Relaxed surfaces of V5SiC2 (I4/mcm)

Miller indices refer to the conventional cell with roughly a = 5.7 Å, c = 10.5 Å. A slab's termination, or an adsorbate's site, needn't be the most stable one. Unless it was free, the lattice is the bulk crystal's, which may come from another functional.

A (105) slab (24 C, 12 Si and 60 V atoms), relaxed in r2SCAN with the first 37 atoms held:
96
Lattice="5.7003 0 0 -2.8502 15.1761 0 0 0 27.3386" pbc="T T F"
C 0.834 0.129 11.506
V -1.958 11.095 11.567
Si 2.85 7.162 11.709
V 3.742 3.229 11.852
C 0.834 14.195 11.913
V 0.892 2.228 12.218
V 1.958 9.42 12.18
V 2.85 13.412 12.199
V -0.892 8.419 12.547
C -0.834 12.629 12.486
Si 0 4.486 12.689
V 4.808 0.553 12.832
C 2.016 11.519 12.893
V 0.892 6.743 13.16
V 0 10.736 13.179
V -0.892 14.728 13.199
V 3.742 5.742 13.527
C 3.684 9.952 13.466
Si 2.85 1.809 13.669
V 0.892 13.052 13.812
C 0.834 8.842 13.873
V 1.958 4.067 14.14
V 2.85 8.059 14.159
V -1.958 12.051 14.179
C -0.834 7.276 14.446
V 4.808 3.066 14.507
Si 2.85 14.309 14.649
V 1.958 10.376 14.792
C 2.016 6.166 14.853
V 0.892 1.39 15.12
V 0 5.383 15.139
V -0.892 9.375 15.159
C 3.684 4.6 15.426
V 3.742 0.39 15.487
Si 0 11.633 15.629
C 0.834 3.49 15.833
V 0.892 7.7 15.772
V 3.171 8.259 7.388
V 0.799 6.554 7.774
C -1.833 9.881 8.118
C -1.16 7.066 8.176
V -0.916 4.97 8.343
V -0.034 8.866 8.254
V 1.914 4.028 8.705
C 1.869 8.112 8.709
Si 2.848 0.038 8.752
V -0.899 11.276 9.058
V 2.827 6.255 9.225
V 3.712 2.278 9.31
V 2.126 10.193 9.26
C 0.739 5.543 9.581
Si 2.789 12.55 9.643
V 0.919 1.297 9.675
C 3.663 4.391 9.922
V 3.791 8.543 9.926
V -0.007 3.594 10.243
V 1.934 14.795 10.279
V 0.889 7.565 10.371
C 2.002 2.809 10.499
V -0.946 13.804 10.575
Si 0.056 9.834 10.688
C 4.868 1.705 10.892
V -0.927 5.869 10.94
V 2.849 0.928 11.229
V 0.891 12.09 11.221
V 1.948 4.907 11.262
V 2.847 2.692 16.101
V 3.741 6.705 16.115
V -0.906 13.878 16.076
C 4.885 1.933 16.43
V 1.916 12.927 16.392
Si 2.903 8.96 16.652
C 2.014 0.801 16.842
V 1.897 4.99 16.754
V -1.96 11.228 16.964
V 5.684 0.016 17.08
V 4.766 4.007 17.064
V 0.937 10.248 17.415
C 0.798 14.406 17.409
V 0.93 2.284 17.733
Si -0.064 6.243 17.691
C -2.122 13.236 17.751
V 3.768 1.376 18.061
V -0.729 8.597 18.078
V -0.028 12.528 18.112
V 1.949 7.51 18.279
Si 2.83 3.611 18.574
C -0.983 10.668 18.629
V -0.987 14.769 18.646
V 1.91 13.849 18.991
V 2.815 9.932 19.092
C 1.017 8.903 19.22
C 1.688 11.715 19.184
V -2.047 12.222 19.545
Si -0.031 0.878 19.562
V 0.317 10.518 19.954

A (213) slab (40 C, 20 Si and 100 V atoms), relaxed in r2SCAN:
160
Lattice="12.7463 0 0 -2.5493 12.9386 0 0 0 24.8413" pbc="T T F"
V 0.02 0.081 7.378
Si 7.677 3.655 7.725
Si 6.365 10.09 7.728
V 3.878 5.116 7.949
V 2.605 11.565 7.962
C 5.948 0.505 8.201
C 8.978 0.469 8.184
C 1.726 0.901 8.166
V 9.176 5.67 8.184
C 4.665 6.981 8.204
C 7.672 6.964 8.165
V 7.889 12.011 8.234
V 3.831 0.749 8.332
V 0.12 2.374 8.334
V 0.812 5.39 8.28
V -1.173 8.742 8.337
V -0.408 11.821 8.275
V 9.786 2.39 8.404
V 2.563 7.236 8.353
C 0.495 7.375 8.358
V 8.502 8.851 8.425
V 6.287 5.596 8.487
Si 10.122 10.795 8.517
V 5.024 12.06 8.492
C 11.403 0.959 8.615
V 5.452 2.666 8.612
Si 11.375 4.329 8.599
V 4.17 9.135 8.623
C 10.072 7.469 8.719
V 2.47 2.855 8.896
V 1.191 9.321 8.937
V 7.593 1.528 9.207
V 6.301 7.995 9.223
V -1.169 6.58 9.682
V 0.089 0.078 9.828
Si 2.544 5.12 9.897
Si 1.273 11.588 9.913
C 3.973 2.025 10.046
V 9.798 0.306 10.141
V 8.511 6.781 10.136
C 2.698 8.502 10.075
C 0.916 2.14 10.234
V 7.718 3.908 10.229
V 6.437 10.375 10.239
V 5.485 0.426 10.254
V 4.205 6.894 10.267
C -0.382 8.618 10.252
V 11.469 2.257 10.35
C 9.281 2.366 10.401
C 7.998 8.841 10.419
V 10.193 8.755 10.381
V 2.477 0.612 10.516
V 4.705 4.082 10.498
V 1.197 7.084 10.527
V 3.428 10.554 10.515
C 6.222 2.479 10.648
V 0.375 4.188 10.607
V -0.916 10.673 10.607
C 4.939 8.946 10.664
V 10.109 4.367 10.839
V 8.85 10.848 10.842
Si 6.352 5.88 10.898
Si 5.082 12.348 10.902
V 2.547 3.007 11.415
V 1.266 9.476 11.439
Si 11.484 0.155 11.898
V 7.721 1.674 11.854
Si 10.227 6.623 11.863
V 6.448 8.143 11.861
C 11.621 3.558 12.088
C 10.341 10.036 12.11
V 4.696 1.863 12.161
V 3.414 8.331 12.175
V 0.4 1.944 12.268
C 8.553 3.679 12.262
V 2.629 5.402 12.344
V -0.882 8.423 12.284
C 7.278 10.147 12.278
V 6.373 3.768 12.414
V 5.098 10.236 12.428
V 1.351 11.864 12.356
V 10.121 2.139 12.485
V 8.843 8.602 12.497
C 4.193 3.857 12.563
V -0.393 5.58 12.557
C 2.919 10.325 12.58
V -1.675 12.059 12.573
C 1.13 3.967 12.732
V 8.057 5.672 12.666
V 6.776 12.14 12.681
C -0.149 10.445 12.754
Si 2.537 0.91 12.944
V 5.023 5.86 12.98
Si 1.245 7.38 12.979
V 3.75 12.329 12.987
V 10.206 4.528 13.402
V 8.925 10.996 13.427
Si 6.389 1.655 13.939
Si 5.12 8.124 13.943
V 2.622 3.156 13.999
V 1.362 9.636 14.002
V -0.358 3.331 14.234
C 6.533 5.058 14.177
V -1.65 9.815 14.235
C 5.25 11.524 14.194
V 11.543 0.453 14.325
V 8.044 3.449 14.326
V 10.275 6.919 14.314
V 6.766 9.921 14.343
C 3.474 5.162 14.422
C 2.19 11.637 14.44
V 1.279 5.249 14.46
V 0.002 11.747 14.491
V 8.536 0.639 14.587
V 5.035 3.628 14.602
C -0.893 5.386 14.589
V 7.266 7.11 14.575
V 3.754 10.095 14.612
C -2.191 11.863 14.607
V 4.222 0.758 14.701
V 2.961 7.222 14.705
C 8.774 5.502 14.766
C 7.499 11.978 14.795
Si 10.199 2.415 14.928
Si 8.928 8.884 14.945
V 1.186 0.987 15.013
V -0.105 7.423 15.16
V 5.171 6.008 15.618
V 3.878 12.476 15.634
V 10.281 4.683 15.905
V 9.002 11.149 15.945
C 1.4 6.534 16.122
C 2.618 0.106 16.227
V 7.301 4.868 16.218
Si 0.097 9.675 16.242
V 6.02 11.338 16.229
V 6.447 1.944 16.349
Si 1.349 3.208 16.324
V 2.97 5.152 16.417
V 5.185 8.408 16.355
V 1.686 11.614 16.437
V 10.19 0.315 16.509
V -0.101 5.261 16.504
C 10.977 6.628 16.483
V 8.909 6.767 16.488
V -1.395 11.63 16.507
C 8.073 0.559 16.64
V 3.583 1.992 16.607
V 11.88 2.183 16.566
C 6.807 7.022 16.638
V 10.659 8.614 16.561
C 12.294 0.164 16.676
C 5.043 0.595 16.658
C 3.8 7.04 16.677
V 2.295 8.333 16.657
V 8.866 2.438 16.879
V 7.594 8.887 16.893
Si 5.107 3.913 17.113
Si 3.794 10.349 17.116
V 1.255 0.984 17.464

A (100) slab (32 C, 16 Si and 80 V atoms), relaxed in r2SCAN:
128
Lattice="10.4365 0 0 0 11.4006 0 0 0 25.9606" pbc="T T F"
Si 2.609 0 7.173
Si 7.827 0 7.173
V 5.218 0.284 7.336
V 0 11.117 7.336
C 5.218 2.149 8.167
C 0 3.481 8.197
C 5.218 7.92 8.197
C 0 9.252 8.167
V 1.353 1.942 8.264
V 9.084 1.942 8.264
V 3.856 3.69 8.284
V 6.581 3.69 8.284
V 1.362 7.71 8.284
V 9.074 7.71 8.284
V 3.865 9.458 8.264
V 6.571 9.458 8.264
C 5.218 4.917 9.038
C 0 6.483 9.038
V 1.297 4.786 9.124
V 9.14 4.786 9.124
V 3.922 6.614 9.124
V 6.515 6.614 9.124
C 0 0.795 9.219
V 3.819 0.921 9.213
V 6.617 0.921 9.213
V 1.399 10.479 9.213
V 9.038 10.479 9.213
C 5.218 10.606 9.219
Si 2.593 2.873 10.125
Si 7.843 2.873 10.125
Si 2.625 8.527 10.125
Si 7.811 8.527 10.125
V 0 2.823 10.198
V 5.218 2.893 10.162
V 0 8.507 10.162
V 5.218 8.577 10.198
C 0 4.877 10.926
C 5.218 6.523 10.926
C 5.218 0.837 10.958
V 1.385 0.884 11.032
V 9.051 0.884 11.032
V 3.836 4.834 11.011
V 6.6 4.834 11.011
V 1.382 6.566 11.011
V 9.054 6.566 11.011
V 3.833 10.517 11.032
V 6.603 10.517 11.032
C 0 10.564 10.958
V 3.828 1.96 12.082
V 6.609 1.96 12.082
V 1.393 3.745 12.079
C 5.218 3.706 12.146
V 9.043 3.745 12.079
C 0 7.695 12.146
V 3.825 7.656 12.079
V 6.611 7.656 12.079
V 1.391 9.441 12.082
V 9.046 9.441 12.082
C 0 2.009 12.164
C 5.218 9.392 12.164
V 0 0.002 12.983
Si 2.609 0 12.987
Si 7.827 0 12.987
V 0 5.698 12.977
Si 2.609 5.7 12.973
V 5.218 5.702 12.977
Si 7.827 5.7 12.973
V 5.218 11.399 12.983
C 5.218 1.995 13.815
C 0 3.691 13.797
C 5.218 7.709 13.797
C 0 9.406 13.815
V 1.393 1.955 13.882
V 9.043 1.955 13.882
V 3.828 3.74 13.878
V 6.609 3.74 13.878
V 1.391 7.66 13.878
V 9.046 7.66 13.878
V 3.825 9.445 13.882
V 6.611 9.445 13.882
V 3.836 0.866 14.949
V 6.6 0.866 14.949
V 1.385 4.816 14.928
V 9.051 4.816 14.928
V 3.833 6.584 14.928
V 6.603 6.584 14.928
V 1.382 10.535 14.949
V 9.054 10.535 14.949
C 0 0.823 15.035
C 5.218 4.864 15.003
C 0 6.537 15.003
C 5.218 10.578 15.035
Si 2.593 2.827 15.836
V 5.218 2.807 15.798
Si 7.843 2.827 15.836
V 0 2.877 15.763
V 5.218 8.523 15.763
V 0 8.594 15.798
Si 2.625 8.574 15.836
Si 7.811 8.574 15.836
V 3.819 4.779 16.748
V 6.617 4.779 16.748
C 0 4.906 16.741
C 5.218 6.495 16.741
V 1.399 6.622 16.748
V 9.038 6.622 16.748
V 1.297 0.914 16.836
V 9.14 0.914 16.836
V 3.922 10.487 16.836
V 6.515 10.487 16.836
C 5.218 0.783 16.923
C 0 10.618 16.923
V 3.856 2.01 17.676
V 6.581 2.01 17.676
V 1.353 3.758 17.697
V 9.084 3.758 17.697
V 3.865 7.643 17.697
V 6.571 7.643 17.697
V 1.362 9.391 17.676
V 9.074 9.391 17.676
C 0 2.219 17.764
C 5.218 3.551 17.794
C 0 7.849 17.794
C 5.218 9.181 17.764
V 5.218 5.416 18.625
V 0 5.984 18.625
Si 2.609 5.7 18.788
Si 7.827 5.7 18.788
